Relaxed structures from a DFT study of an adlayer of atomic H on Si-terminated tetragonal MoSi2(112)

They can include metastable forms and reference structures, such as a clean host or a free molecule. Learned potentials proposed many of the starting structures, and made any amorphous part.

A slab (H12Mo24Si60), relaxed in rev-vdW-DF2 with the first 48 atoms held:
96
Lattice="12.8556 0 0 -3.222 9.6417 0 0 0 22.5" pbc="T T F"
Si 3.178 3.18 6
Si 9.606 3.18 6
Si -0.039 6.394 6
Si 6.389 6.394 6
Si 3.172 9.608 6
Si 9.6 9.608 6
Si 5.609 2.397 6.673
Si 12.036 2.397 6.673
Si 2.392 5.611 6.673
Si 8.82 5.611 6.673
Si -0.825 8.825 6.673
Si 5.603 8.825 6.673
Mo 1.581 1.583 7.321
Mo 8.009 1.583 7.321
Mo 4.793 4.797 7.321
Mo 11.22 4.797 7.321
Mo 1.576 8.011 7.321
Mo 8.004 8.011 7.321
Si 3.982 0.769 7.968
Si 10.41 0.769 7.968
Si 0.765 3.983 7.968
Si 7.193 3.983 7.968
Si 3.977 7.197 7.968
Si 10.404 7.197 7.968
Si 3.196 3.199 8.641
Si 9.624 3.199 8.641
Si -0.02 6.413 8.641
Si 6.407 6.413 8.641
Si 3.191 9.627 8.641
Si 9.619 9.627 8.641
Mo 5.597 2.385 9.289
Mo 12.024 2.385 9.289
Mo 2.38 5.599 9.289
Mo 8.808 5.599 9.289
Mo -0.836 8.813 9.289
Mo 5.591 8.813 9.289
Si 1.57 1.571 9.937
Si 7.997 1.571 9.937
Si 4.781 4.785 9.937
Si 11.209 4.785 9.937
Si 1.564 7.999 9.937
Si 7.992 7.999 9.937
Si 4 0.787 10.609
Si 10.428 0.787 10.609
Si 0.784 4.001 10.609
Si 7.212 4.001 10.609
Si 3.995 7.215 10.609
Si 10.423 7.215 10.609
Mo 3.182 3.183 11.289
Mo 9.618 3.195 11.289
Mo -0.035 6.404 11.289
Mo 6.419 6.395 11.287
Mo 3.173 9.636 11.279
Mo 9.619 9.623 11.28
Si 5.62 2.381 11.884
Si 12.027 2.405 11.885
Si 2.389 5.613 11.869
Si 8.796 5.632 11.915
Si -0.829 8.832 11.877
Si 5.63 8.805 11.905
Si 4.768 4.79 12.643
Si 1.594 1.584 12.723
Si 7.99 1.584 12.733
Si 11.235 4.793 12.708
Si 1.593 8.004 12.706
Si 8.023 8.017 12.674
Mo 4.003 7.222 13.121
Mo 4.002 0.797 13.222
Mo 10.443 0.792 13.196
Mo 0.797 4.023 13.225
Mo 7.212 4.019 13.215
Mo -2.404 7.231 13.204
Si 9.651 3.115 13.849
Si 0.005 6.384 13.846
Si 9.633 9.56 13.831
Si 3.165 3.234 13.856
Si 6.264 6.321 13.89
Si 3.107 9.615 13.86
H 7.389 7.355 14.335
Si -0.507 2.177 14.507
Si 5.454 2.671 14.507
Si 9.176 5.351 14.507
Si 2.453 5.753 14.512
Si -0.585 8.684 14.51
Si 5.357 9.143 14.498
H 10.314 0.237 14.862
H 3.574 0.655 14.918
H 7.058 3.653 14.924
H 0.393 3.763 14.918
H 10.107 6.911 14.903
H -0.633 2.127 16.002
H 5.418 2.531 16.001
H 9.016 5.357 16.001
H 2.341 5.656 16.014
H -0.723 8.647 16.004
H 5.353 9.064 15.999

A slab (H15Mo24Si60), relaxed in rev-vdW-DF2 with the first 48 atoms held:
99
Lattice="12.8556 0 0 -3.222 9.6417 0 0 0 22.5" pbc="T T F"
Si 3.178 3.18 6
Si 9.606 3.18 6
Si -0.039 6.394 6
Si 6.389 6.394 6
Si 3.172 9.608 6
Si 9.6 9.608 6
Si 5.609 2.397 6.673
Si 12.036 2.397 6.673
Si 2.392 5.611 6.673
Si 8.82 5.611 6.673
Si -0.825 8.825 6.673
Si 5.603 8.825 6.673
Mo 1.581 1.583 7.321
Mo 8.009 1.583 7.321
Mo 4.793 4.797 7.321
Mo 11.22 4.797 7.321
Mo 1.576 8.011 7.321
Mo 8.004 8.011 7.321
Si 3.982 0.769 7.968
Si 10.41 0.769 7.968
Si 0.765 3.983 7.968
Si 7.193 3.983 7.968
Si 3.977 7.197 7.968
Si 10.404 7.197 7.968
Si 3.196 3.199 8.641
Si 9.624 3.199 8.641
Si -0.02 6.413 8.641
Si 6.407 6.413 8.641
Si 3.191 9.627 8.641
Si 9.619 9.627 8.641
Mo 5.597 2.385 9.289
Mo 12.024 2.385 9.289
Mo 2.38 5.599 9.289
Mo 8.808 5.599 9.289
Mo -0.836 8.813 9.289
Mo 5.591 8.813 9.289
Si 1.57 1.571 9.937
Si 7.997 1.571 9.937
Si 4.781 4.785 9.937
Si 11.209 4.785 9.937
Si 1.564 7.999 9.937
Si 7.992 7.999 9.937
Si 4 0.787 10.609
Si 10.428 0.787 10.609
Si 0.784 4.001 10.609
Si 7.212 4.001 10.609
Si 3.995 7.215 10.609
Si 10.423 7.215 10.609
Mo 3.175 3.181 11.246
Mo 9.608 3.191 11.328
Mo -0.027 6.403 11.292
Mo 3.183 9.605 11.289
Mo 9.62 9.623 11.29
Mo 6.41 6.409 11.353
Si 5.576 2.376 11.881
Si 12.029 2.4 11.9
Si 2.381 5.585 11.884
Si 8.803 5.628 11.939
Si -0.821 8.841 11.875
Si 5.628 8.794 11.912
Si 7.996 1.564 12.606
Si -1.577 4.812 12.642
Si 4.744 4.763 12.607
Si 8.071 8.058 12.621
Si 1.633 1.613 12.682
Si 1.589 8.004 12.704
Mo 4.012 0.796 13.219
Mo 10.435 0.8 13.214
Mo 0.796 4.023 13.221
Mo 7.191 3.98 13.231
Mo -2.386 7.238 13.206
Mo 4.001 7.21 13.231
Si 6.322 0.004 13.84
Si 0.037 6.358 13.842
Si 9.651 9.547 13.842
Si 9.659 3.11 13.896
Si 6.269 6.402 13.884
Si 2.982 2.981 14.37
Si -0.447 2.127 14.529
Si 5.408 2.637 14.477
Si 9.332 5.382 14.486
Si 2.639 5.461 14.496
Si -0.501 8.602 14.511
Si 5.332 9.25 14.511
H 7.906 3.057 14.592
H 6.612 4.93 14.681
H 7.298 7.182 14.699
H 10.364 0.24 14.876
H 3.653 0.507 14.91
H 0.327 3.766 14.9
H 10.305 6.882 14.929
H 3.626 7.106 14.934
H 2.633 2.656 15.808
H 8.909 5.418 15.93
H -0.579 2.096 16.024
H 5.538 2.514 15.974
H 2.5 5.454 15.996
H -0.652 8.578 16.005
H 5.319 9.124 16.007

A slab (H15Mo24Si60), relaxed in rev-vdW-DF2 with the first 48 atoms held:
99
Lattice="12.8556 0 0 -3.222 9.6417 0 0 0 22.5" pbc="T T F"
Si 3.178 3.18 6
Si 9.606 3.18 6
Si -0.039 6.394 6
Si 6.389 6.394 6
Si 3.172 9.608 6
Si 9.6 9.608 6
Si 5.609 2.397 6.673
Si 12.036 2.397 6.673
Si 2.392 5.611 6.673
Si 8.82 5.611 6.673
Si -0.825 8.825 6.673
Si 5.603 8.825 6.673
Mo 1.581 1.583 7.321
Mo 8.009 1.583 7.321
Mo 4.793 4.797 7.321
Mo 11.22 4.797 7.321
Mo 1.576 8.011 7.321
Mo 8.004 8.011 7.321
Si 3.982 0.769 7.968
Si 10.41 0.769 7.968
Si 0.765 3.983 7.968
Si 7.193 3.983 7.968
Si 3.977 7.197 7.968
Si 10.404 7.197 7.968
Si 3.196 3.199 8.641
Si 9.624 3.199 8.641
Si -0.02 6.413 8.641
Si 6.407 6.413 8.641
Si 3.191 9.627 8.641
Si 9.619 9.627 8.641
Mo 5.597 2.385 9.289
Mo 12.024 2.385 9.289
Mo 2.38 5.599 9.289
Mo 8.808 5.599 9.289
Mo -0.836 8.813 9.289
Mo 5.591 8.813 9.289
Si 1.57 1.571 9.937
Si 7.997 1.571 9.937
Si 4.781 4.785 9.937
Si 11.209 4.785 9.937
Si 1.564 7.999 9.937
Si 7.992 7.999 9.937
Si 4 0.787 10.609
Si 10.428 0.787 10.609
Si 0.784 4.001 10.609
Si 7.212 4.001 10.609
Si 3.995 7.215 10.609
Si 10.423 7.215 10.609
Mo 3.173 9.601 11.235
Mo 3.176 3.191 11.295
Mo 9.609 3.19 11.326
Mo -0.022 6.405 11.301
Mo 9.615 9.623 11.289
Mo 6.414 6.408 11.351
Si 5.611 2.342 11.888
Si 12.021 2.402 11.893
Si 2.392 5.611 11.871
Si 8.803 5.631 11.934
Si -0.824 8.841 11.865
Si 5.589 8.801 11.925
Si 7.97 1.554 12.616
Si 4.754 4.773 12.628
Si 8.056 8.061 12.61
Si 1.597 1.589 12.71
Si -1.583 4.813 12.655
Si 1.626 8.065 12.68
Mo 3.989 0.802 13.215
Mo 10.431 0.806 13.209
Mo 0.79 4.015 13.229
Mo 7.203 3.977 13.233
Mo -2.388 7.245 13.212
Mo 4.002 7.208 13.233
Si 0.018 6.402 13.837
Si 9.621 9.55 13.839
Si 9.656 3.111 13.881
Si 3.181 3.233 13.863
Si 6.266 6.403 13.878
Si 2.89 9.469 14.368
Si -0.464 2.148 14.524
Si 5.464 2.552 14.491
Si 9.321 5.375 14.485
Si 2.367 5.744 14.525
Si -0.577 8.692 14.512
Si 5.261 9.295 14.467
H 7.894 3.07 14.61
H 6.582 4.927 14.669
H 7.222 7.185 14.766
H 10.347 0.269 14.868
H 3.513 0.691 14.9
H 0.392 3.775 14.926
H 3.895 6.865 14.946
H 10.213 6.924 14.928
H 2.615 9.115 15.818
H 8.924 5.402 15.937
H -0.597 2.103 16.018
H 5.514 2.521 15.996
H 2.28 5.657 16.021
H -0.68 8.639 16.009
H 5.349 9.112 15.962

A slab (H15Mo24Si60), relaxed in rev-vdW-DF2 with the first 48 atoms held:
99
Lattice="12.8556 0 0 -3.222 9.6417 0 0 0 22.5" pbc="T T F"
Si 3.178 3.18 6
Si 9.606 3.18 6
Si -0.039 6.394 6
Si 6.389 6.394 6
Si 3.172 9.608 6
Si 9.6 9.608 6
Si 5.609 2.397 6.673
Si 12.036 2.397 6.673
Si 2.392 5.611 6.673
Si 8.82 5.611 6.673
Si -0.825 8.825 6.673
Si 5.603 8.825 6.673
Mo 1.581 1.583 7.321
Mo 8.009 1.583 7.321
Mo 4.793 4.797 7.321
Mo 11.22 4.797 7.321
Mo 1.576 8.011 7.321
Mo 8.004 8.011 7.321
Si 3.982 0.769 7.968
Si 10.41 0.769 7.968
Si 0.765 3.983 7.968
Si 7.193 3.983 7.968
Si 3.977 7.197 7.968
Si 10.404 7.197 7.968
Si 3.196 3.199 8.641
Si 9.624 3.199 8.641
Si -0.02 6.413 8.641
Si 6.407 6.413 8.641
Si 3.191 9.627 8.641
Si 9.619 9.627 8.641
Mo 5.597 2.385 9.289
Mo 12.024 2.385 9.289
Mo 2.38 5.599 9.289
Mo 8.808 5.599 9.289
Mo -0.836 8.813 9.289
Mo 5.591 8.813 9.289
Si 1.57 1.571 9.937
Si 7.997 1.571 9.937
Si 4.781 4.785 9.937
Si 11.209 4.785 9.937
Si 1.564 7.999 9.937
Si 7.992 7.999 9.937
Si 4 0.787 10.609
Si 10.428 0.787 10.609
Si 0.784 4.001 10.609
Si 7.212 4.001 10.609
Si 3.995 7.215 10.609
Si 10.423 7.215 10.609
Mo 3.173 9.601 11.24
Mo 3.177 3.192 11.295
Mo 9.609 3.191 11.325
Mo -0.022 6.403 11.298
Mo 9.614 9.623 11.288
Mo 6.415 6.404 11.353
Si 5.609 2.344 11.881
Si 12.022 2.4 11.895
Si 2.385 5.62 11.871
Si 8.806 5.629 11.936
Si -0.823 8.84 11.874
Si 5.593 8.797 11.923
Si 7.981 1.555 12.602
Si 4.758 4.77 12.619
Si 8.061 8.059 12.612
Si 1.597 1.585 12.709
Si -1.579 4.817 12.658
Si 1.628 8.055 12.691
Mo 3.991 0.811 13.214
Mo 10.425 0.805 13.21
Mo 0.791 4.012 13.224
Mo 7.198 3.97 13.236
Mo -2.388 7.245 13.21
Mo 4.007 7.209 13.234
Si 0.048 6.375 13.838
Si 9.621 9.544 13.845
Si 9.662 3.115 13.883
Si 3.206 3.206 13.856
Si 6.272 6.397 13.883
Si 2.905 9.461 14.369
Si -0.46 2.143 14.523
Si 5.56 2.448 14.491
Si 9.326 5.385 14.487
Si 2.533 5.561 14.521
Si -0.514 8.617 14.515
Si 5.283 9.275 14.473
H 7.912 3.09 14.619
H 6.562 4.915 14.672
H 7.247 7.176 14.754
H 10.367 0.264 14.87
H 3.499 0.62 14.89
H 0.469 3.723 14.93
H 3.841 6.895 14.947
H 10.286 6.895 14.931
H 2.603 9.107 15.812
H 8.919 5.41 15.936
H -0.609 2.108 16.016
H 5.553 2.467 15.998
H 2.401 5.516 16.015
H -0.627 8.583 16.012
H 5.365 9.088 15.968

A slab (H18Mo24Si60), relaxed in rev-vdW-DF2 with the first 48 atoms held:
102
Lattice="12.8556 0 0 -3.222 9.6417 0 0 0 22.5" pbc="T T F"
Si 3.178 3.18 6
Si 9.606 3.18 6
Si -0.039 6.394 6
Si 6.389 6.394 6
Si 3.172 9.608 6
Si 9.6 9.608 6
Si 5.609 2.397 6.673
Si 12.036 2.397 6.673
Si 2.392 5.611 6.673
Si 8.82 5.611 6.673
Si -0.825 8.825 6.673
Si 5.603 8.825 6.673
Mo 1.581 1.583 7.321
Mo 8.009 1.583 7.321
Mo 4.793 4.797 7.321
Mo 11.22 4.797 7.321
Mo 1.576 8.011 7.321
Mo 8.004 8.011 7.321
Si 3.982 0.769 7.968
Si 10.41 0.769 7.968
Si 0.765 3.983 7.968
Si 7.193 3.983 7.968
Si 3.977 7.197 7.968
Si 10.404 7.197 7.968
Si 3.196 3.199 8.641
Si 9.624 3.199 8.641
Si -0.02 6.413 8.641
Si 6.407 6.413 8.641
Si 3.191 9.627 8.641
Si 9.619 9.627 8.641
Mo 5.597 2.385 9.289
Mo 12.024 2.385 9.289
Mo 2.38 5.599 9.289
Mo 8.808 5.599 9.289
Mo -0.836 8.813 9.289
Mo 5.591 8.813 9.289
Si 1.57 1.571 9.937
Si 7.997 1.571 9.937
Si 4.781 4.785 9.937
Si 11.209 4.785 9.937
Si 1.564 7.999 9.937
Si 7.992 7.999 9.937
Si 4 0.787 10.609
Si 10.428 0.787 10.609
Si 0.784 4.001 10.609
Si 7.212 4.001 10.609
Si 3.995 7.215 10.609
Si 10.423 7.215 10.609
Mo 3.206 3.21 11.273
Mo 9.617 3.178 11.272
Mo -0.033 6.403 11.275
Mo 6.414 6.406 11.287
Mo 3.203 9.623 11.261
Mo 9.615 9.625 11.301
Si -0.777 2.366 11.894
Si 8.812 5.599 11.901
Si 5.612 2.38 12.004
Si 2.372 5.611 12.001
Si -0.829 8.829 12.047
Si 5.567 8.828 12.034
Si 1.644 1.621 12.591
Si 8.059 1.561 12.627
Si 11.241 4.798 12.601
Si 1.571 7.993 12.636
Si 8.028 7.989 12.565
Si 4.823 4.767 12.659
Mo 4.041 0.777 13.117
Mo 0.741 3.976 13.113
Mo 10.384 7.152 13.114
Mo 10.524 0.815 13.214
Mo 7.271 4.038 13.21
Mo 3.97 7.216 13.152
Si 9.634 3.122 13.8
Si 3.068 3.269 13.848
Si 6.29 6.626 13.794
Si 9.611 9.548 13.847
Si 3.157 9.561 13.827
Si -0.123 6.56 13.861
Si -0.871 2.626 14.512
H 7.171 5.368 14.511
Si 9.387 5.363 14.54
H 3.765 1.968 14.592
H 0.531 5.241 14.568
H 9.993 8.094 14.644
H 0.949 0.682 14.723
H 6.542 3.521 14.786
H 10.062 0.68 14.929
H 3.587 7.201 14.905
Si 3.663 5.413 15.007
Si 0.48 8.697 14.997
Si 6.961 1.935 15.059
Si 6.886 8.6 15.059
H 8.216 1.921 15.886
H 4.852 5.171 15.896
H 2.494 5.467 15.947
H 1.598 8.299 15.928
H 8.07 8.34 15.946
H -0.711 8.855 15.909
H 11.927 2.509 16.018
H 9.219 5.318 16.039
H 5.714 8.707 15.992
H 5.845 1.954 16.07

A slab (H18Mo24Si60), relaxed in rev-vdW-DF2 with the first 48 atoms held:
102
Lattice="12.8556 0 0 -3.222 9.6417 0 0 0 22.5" pbc="T T F"
Si 3.178 3.18 6
Si 9.606 3.18 6
Si -0.039 6.394 6
Si 6.389 6.394 6
Si 3.172 9.608 6
Si 9.6 9.608 6
Si 5.609 2.397 6.673
Si 12.036 2.397 6.673
Si 2.392 5.611 6.673
Si 8.82 5.611 6.673
Si -0.825 8.825 6.673
Si 5.603 8.825 6.673
Mo 1.581 1.583 7.321
Mo 8.009 1.583 7.321
Mo 4.793 4.797 7.321
Mo 11.22 4.797 7.321
Mo 1.576 8.011 7.321
Mo 8.004 8.011 7.321
Si 3.982 0.769 7.968
Si 10.41 0.769 7.968
Si 0.765 3.983 7.968
Si 7.193 3.983 7.968
Si 3.977 7.197 7.968
Si 10.404 7.197 7.968
Si 3.196 3.199 8.641
Si 9.624 3.199 8.641
Si -0.02 6.413 8.641
Si 6.407 6.413 8.641
Si 3.191 9.627 8.641
Si 9.619 9.627 8.641
Mo 5.597 2.385 9.289
Mo 12.024 2.385 9.289
Mo 2.38 5.599 9.289
Mo 8.808 5.599 9.289
Mo -0.836 8.813 9.289
Mo 5.591 8.813 9.289
Si 1.57 1.571 9.937
Si 7.997 1.571 9.937
Si 4.781 4.785 9.937
Si 11.209 4.785 9.937
Si 1.564 7.999 9.937
Si 7.992 7.999 9.937
Si 4 0.787 10.609
Si 10.428 0.787 10.609
Si 0.784 4.001 10.609
Si 7.212 4.001 10.609
Si 3.995 7.215 10.609
Si 10.423 7.215 10.609
Mo 3.18 3.181 11.243
Mo 9.602 3.193 11.252
Mo -0.028 6.399 11.306
Mo 3.185 9.604 11.342
Mo 0.005 0.003 11.37
Mo 6.394 6.4 11.375
Si 5.591 2.368 11.886
Si 12.024 2.391 11.906
Si 2.367 5.581 11.873
Si 8.8 5.586 11.925
Si -0.842 8.848 11.919
Si 5.609 8.809 11.935
Si 8.064 1.646 12.521
Si 8.029 8.027 12.475
Si 1.653 1.663 12.592
Si 4.722 4.746 12.59
Si 11.234 4.819 12.571
Si 1.559 7.997 12.601
Mo 4.036 0.804 13.249
Mo 10.446 0.818 13.195
Mo 0.769 4.029 13.243
Mo 10.431 7.205 13.183
Mo 7.207 3.986 13.284
Mo 3.969 7.179 13.262
Si 6.34 0.008 13.899
Si -0.019 6.332 13.868
Si 6.354 6.403 13.86
Si 9.52 9.501 13.893
Si 2.819 2.903 14.393
Si 9.323 2.861 14.45
Si 5.24 2.778 14.472
Si 11.773 2.795 14.466
Si 9.394 5.284 14.478
Si 2.589 5.414 14.488
Si -0.374 8.552 14.507
Si 5.358 9.414 14.516
H 3.023 7.916 14.596
H 11.164 0.081 14.687
H 7.152 2.941 14.679
H 6.74 4.994 14.724
H 4.879 6.611 14.727
H 9.74 7.918 14.701
H 7.197 7.255 14.775
H 3.716 0.513 14.943
H 0.672 0.651 14.92
H 0.492 3.751 14.937
H 2.544 2.574 15.843
H 11.864 2.469 15.94
H 9.08 2.603 15.922
H 9.074 5.445 15.949
H 5.309 2.751 15.979
H 2.532 5.471 15.994
H -0.679 8.584 15.979
H 5.465 9.031 15.97

A slab (H18Mo24Si60), relaxed in rev-vdW-DF2 with the first 48 atoms held:
102
Lattice="12.8556 0 0 -3.222 9.6417 0 0 0 22.5" pbc="T T F"
Si 3.178 3.18 6
Si 9.606 3.18 6
Si -0.039 6.394 6
Si 6.389 6.394 6
Si 3.172 9.608 6
Si 9.6 9.608 6
Si 5.609 2.397 6.673
Si 12.036 2.397 6.673
Si 2.392 5.611 6.673
Si 8.82 5.611 6.673
Si -0.825 8.825 6.673
Si 5.603 8.825 6.673
Mo 1.581 1.583 7.321
Mo 8.009 1.583 7.321
Mo 4.793 4.797 7.321
Mo 11.22 4.797 7.321
Mo 1.576 8.011 7.321
Mo 8.004 8.011 7.321
Si 3.982 0.769 7.968
Si 10.41 0.769 7.968
Si 0.765 3.983 7.968
Si 7.193 3.983 7.968
Si 3.977 7.197 7.968
Si 10.404 7.197 7.968
Si 3.196 3.199 8.641
Si 9.624 3.199 8.641
Si -0.02 6.413 8.641
Si 6.407 6.413 8.641
Si 3.191 9.627 8.641
Si 9.619 9.627 8.641
Mo 5.597 2.385 9.289
Mo 12.024 2.385 9.289
Mo 2.38 5.599 9.289
Mo 8.808 5.599 9.289
Mo -0.836 8.813 9.289
Mo 5.591 8.813 9.289
Si 1.57 1.571 9.937
Si 7.997 1.571 9.937
Si 4.781 4.785 9.937
Si 11.209 4.785 9.937
Si 1.564 7.999 9.937
Si 7.992 7.999 9.937
Si 4 0.787 10.609
Si 10.428 0.787 10.609
Si 0.784 4.001 10.609
Si 7.212 4.001 10.609
Si 3.995 7.215 10.609
Si 10.423 7.215 10.609
Mo 3.205 3.215 11.288
Mo 9.617 3.171 11.282
Mo -0.012 6.424 11.315
Mo 6.383 6.411 11.287
Mo 3.217 9.606 11.302
Mo 9.594 9.627 11.322
Si -0.772 2.365 11.926
Si 8.822 5.571 11.868
Si 5.589 8.83 11.883
Si 5.579 2.397 12.021
Si 2.391 5.579 11.971
Si -0.881 8.856 12.066
Si 1.557 8.09 12.536
Si 1.6 1.629 12.623
Si 8.056 1.584 12.605
Si 11.225 4.789 12.571
Si 7.999 7.995 12.576
Si 4.833 4.762 12.671
Mo 4.024 0.781 13.124
Mo 0.74 4.009 13.111
Mo 10.355 7.137 13.127
Mo 10.445 0.769 13.24
Mo 7.273 4.024 13.205
Mo 4.029 7.279 13.288
Si 9.6 3.241 13.833
Si 6.443 6.397 13.808
Si 6.396 0.095 13.851
Si 3.024 3.253 13.871
Si -0.098 6.588 13.869
H 2.365 7.324 13.9
Si -3.13 9.385 13.91
Si 11.825 2.874 14.514
Si 8.744 5.815 14.518
Si 5.834 8.705 14.508
H 11.516 0.253 14.634
H 0.898 0.814 14.633
H 3.728 1.951 14.607
H 0.446 5.221 14.601
H -1.664 6.607 14.651
H 9.621 0.977 14.769
H 6.782 3.874 14.918
Si 6.854 2.154 15.05
Si 3.75 5.31 15.031
H 4.027 7.127 15.034
Si 0.49 8.696 15.022
H 8.052 1.978 15.943
H 4.934 5.059 15.925
H 2.58 5.514 15.945
H 1.641 8.349 15.936
H -0.694 8.83 15.946
H 5.684 2.237 15.985
H 11.814 2.614 16.001
H 8.702 5.724 16.02
H 5.828 8.672 16.01

A slab (H18Mo24Si60), relaxed in rev-vdW-DF2 with the first 48 atoms held:
102
Lattice="12.8556 0 0 -3.222 9.6417 0 0 0 22.5" pbc="T T F"
Si 3.178 3.18 6
Si 9.606 3.18 6
Si -0.039 6.394 6
Si 6.389 6.394 6
Si 3.172 9.608 6
Si 9.6 9.608 6
Si 5.609 2.397 6.673
Si 12.036 2.397 6.673
Si 2.392 5.611 6.673
Si 8.82 5.611 6.673
Si -0.825 8.825 6.673
Si 5.603 8.825 6.673
Mo 1.581 1.583 7.321
Mo 8.009 1.583 7.321
Mo 4.793 4.797 7.321
Mo 11.22 4.797 7.321
Mo 1.576 8.011 7.321
Mo 8.004 8.011 7.321
Si 3.982 0.769 7.968
Si 10.41 0.769 7.968
Si 0.765 3.983 7.968
Si 7.193 3.983 7.968
Si 3.977 7.197 7.968
Si 10.404 7.197 7.968
Si 3.196 3.199 8.641
Si 9.624 3.199 8.641
Si -0.02 6.413 8.641
Si 6.407 6.413 8.641
Si 3.191 9.627 8.641
Si 9.619 9.627 8.641
Mo 5.597 2.385 9.289
Mo 12.024 2.385 9.289
Mo 2.38 5.599 9.289
Mo 8.808 5.599 9.289
Mo -0.836 8.813 9.289
Mo 5.591 8.813 9.289
Si 1.57 1.571 9.937
Si 7.997 1.571 9.937
Si 4.781 4.785 9.937
Si 11.209 4.785 9.937
Si 1.564 7.999 9.937
Si 7.992 7.999 9.937
Si 4 0.787 10.609
Si 10.428 0.787 10.609
Si 0.784 4.001 10.609
Si 7.212 4.001 10.609
Si 3.995 7.215 10.609
Si 10.423 7.215 10.609
Mo 3.21 3.214 11.285
Mo 9.622 3.172 11.29
Mo -0.019 6.421 11.298
Mo 6.386 6.407 11.284
Mo 3.214 9.601 11.303
Mo 9.594 9.637 11.33
Si -0.777 2.38 11.919
Si 8.821 5.577 11.862
Si 5.583 8.823 11.89
Si 5.582 2.391 12.021
Si 2.388 5.581 11.967
Si -0.864 8.842 12.046
Si 1.63 1.646 12.579
Si 8.053 1.571 12.6
Si 11.23 4.826 12.628
Si 1.536 8.047 12.588
Si 7.98 7.981 12.564
Si 4.838 4.764 12.673
Mo 4.022 0.775 13.122
Mo 0.746 4.004 13.11
Mo 10.344 7.153 13.123
Mo 10.448 0.764 13.248
Mo 7.283 4.018 13.204
Mo 4.026 7.267 13.284
Si 9.617 3.2 13.831
Si 6.485 6.37 13.814
Si -3.16 9.495 13.841
Si 6.386 0.075 13.853
Si 3.032 3.252 13.872
Si -0.177 6.576 13.886
H 2.372 7.297 13.933
Si 11.85 2.881 14.53
Si 8.91 5.635 14.51
Si 5.878 8.629 14.507
H 11.486 0.202 14.645
H 3.72 1.94 14.606
H 0.549 5.264 14.568
H 10.001 8.046 14.692
H 0.886 0.721 14.753
H 9.597 0.946 14.763
H 6.779 3.843 14.91
Si 6.859 2.129 15.048
Si 3.763 5.309 15.034
H 4.059 7.125 15.033
Si 0.443 8.695 15.013
H 8.064 1.964 15.936
H 4.951 5.053 15.921
H 1.583 8.311 15.927
H -0.725 8.884 15.947
H 5.695 2.218 15.992
H 11.823 2.595 16.014
H 2.597 5.506 15.953
H 8.816 5.599 16.014
H 5.876 8.628 16.009

A slab (H21Mo24Si60), relaxed in rev-vdW-DF2 with the first 48 atoms held:
105
Lattice="12.8556 0 0 -3.222 9.6417 0 0 0 22.5" pbc="T T F"
Si 3.178 3.18 6
Si 9.606 3.18 6
Si -0.039 6.394 6
Si 6.389 6.394 6
Si 3.172 9.608 6
Si 9.6 9.608 6
Si 5.609 2.397 6.673
Si 12.036 2.397 6.673
Si 2.392 5.611 6.673
Si 8.82 5.611 6.673
Si -0.825 8.825 6.673
Si 5.603 8.825 6.673
Mo 1.581 1.583 7.321
Mo 8.009 1.583 7.321
Mo 4.793 4.797 7.321
Mo 11.22 4.797 7.321
Mo 1.576 8.011 7.321
Mo 8.004 8.011 7.321
Si 3.982 0.769 7.968
Si 10.41 0.769 7.968
Si 0.765 3.983 7.968
Si 7.193 3.983 7.968
Si 3.977 7.197 7.968
Si 10.404 7.197 7.968
Si 3.196 3.199 8.641
Si 9.624 3.199 8.641
Si -0.02 6.413 8.641
Si 6.407 6.413 8.641
Si 3.191 9.627 8.641
Si 9.619 9.627 8.641
Mo 5.597 2.385 9.289
Mo 12.024 2.385 9.289
Mo 2.38 5.599 9.289
Mo 8.808 5.599 9.289
Mo -0.836 8.813 9.289
Mo 5.591 8.813 9.289
Si 1.57 1.571 9.937
Si 7.997 1.571 9.937
Si 4.781 4.785 9.937
Si 11.209 4.785 9.937
Si 1.564 7.999 9.937
Si 7.992 7.999 9.937
Si 4 0.787 10.609
Si 10.428 0.787 10.609
Si 0.784 4.001 10.609
Si 7.212 4.001 10.609
Si 3.995 7.215 10.609
Si 10.423 7.215 10.609
Mo 3.192 3.203 11.345
Mo 9.639 3.196 11.333
Mo -0.014 6.407 11.307
Mo 6.378 6.407 11.283
Mo 3.186 9.595 11.351
Mo 9.598 9.616 11.371
Si 12.046 2.38 11.897
Si 8.828 5.595 11.882
Si -0.853 8.831 11.884
Si 5.593 8.815 11.935
Si 5.571 2.392 12.027
Si 2.397 5.585 11.964
Si 1.59 1.602 12.525
Si 8.032 1.599 12.509
Si -1.621 4.855 12.547
Si 4.874 4.799 12.582
Si 1.539 8.029 12.59
Si 7.976 7.977 12.609
Mo 3.932 0.754 13.191
Mo 0.737 3.964 13.193
Mo 7.276 4.024 13.2
Mo 10.425 7.201 13.207
Mo 10.43 0.805 13.28
Mo 4.049 7.301 13.389
Si -0.082 6.422 13.804
Si 6.395 6.389 13.787
Si 6.415 0.129 13.856
Si 9.5 3.112 13.856
Si 3.141 3.307 13.857
Si 9.668 9.473 13.909
H 2.366 7.424 14.019
Si 11.907 2.652 14.527
Si 8.592 5.982 14.514
Si -0.519 8.606 14.546
H 11.396 0.022 14.618
H 4.844 0.078 14.608
H 3.523 1.913 14.639
H 1.538 3.238 14.626
H 0.512 5.17 14.653
H 9.546 0.786 14.835
H 10.569 3.857 14.824
H 0.675 0.846 14.853
H 6.74 3.983 14.903
H 10.282 6.685 14.887
Si 5.643 8.828 14.922
Si 6.832 2.24 15.041
Si 3.778 5.322 15.07
H 4.046 7.215 15.133
H 6.683 8.11 15.742
H 5.597 2.281 15.901
H 7.968 2.091 16.011
H 11.915 2.421 16.015
H 4.946 5.046 15.972
H 2.587 5.47 15.978
H 8.514 5.858 16.01
H -0.659 8.621 16.045
H 4.878 9.439 16.065
